Relaxed crystal structures

NiZn (I41/amd), relaxed in r2SCAN:
{"group": "I4_1/amd", "origin": 1, "cell": {"a": 3.569, "c": 7.318}, "sites": [["Ni", "4a", 0, 0, 0], ["Zn", "4b", 0, 0, 0.5]]}
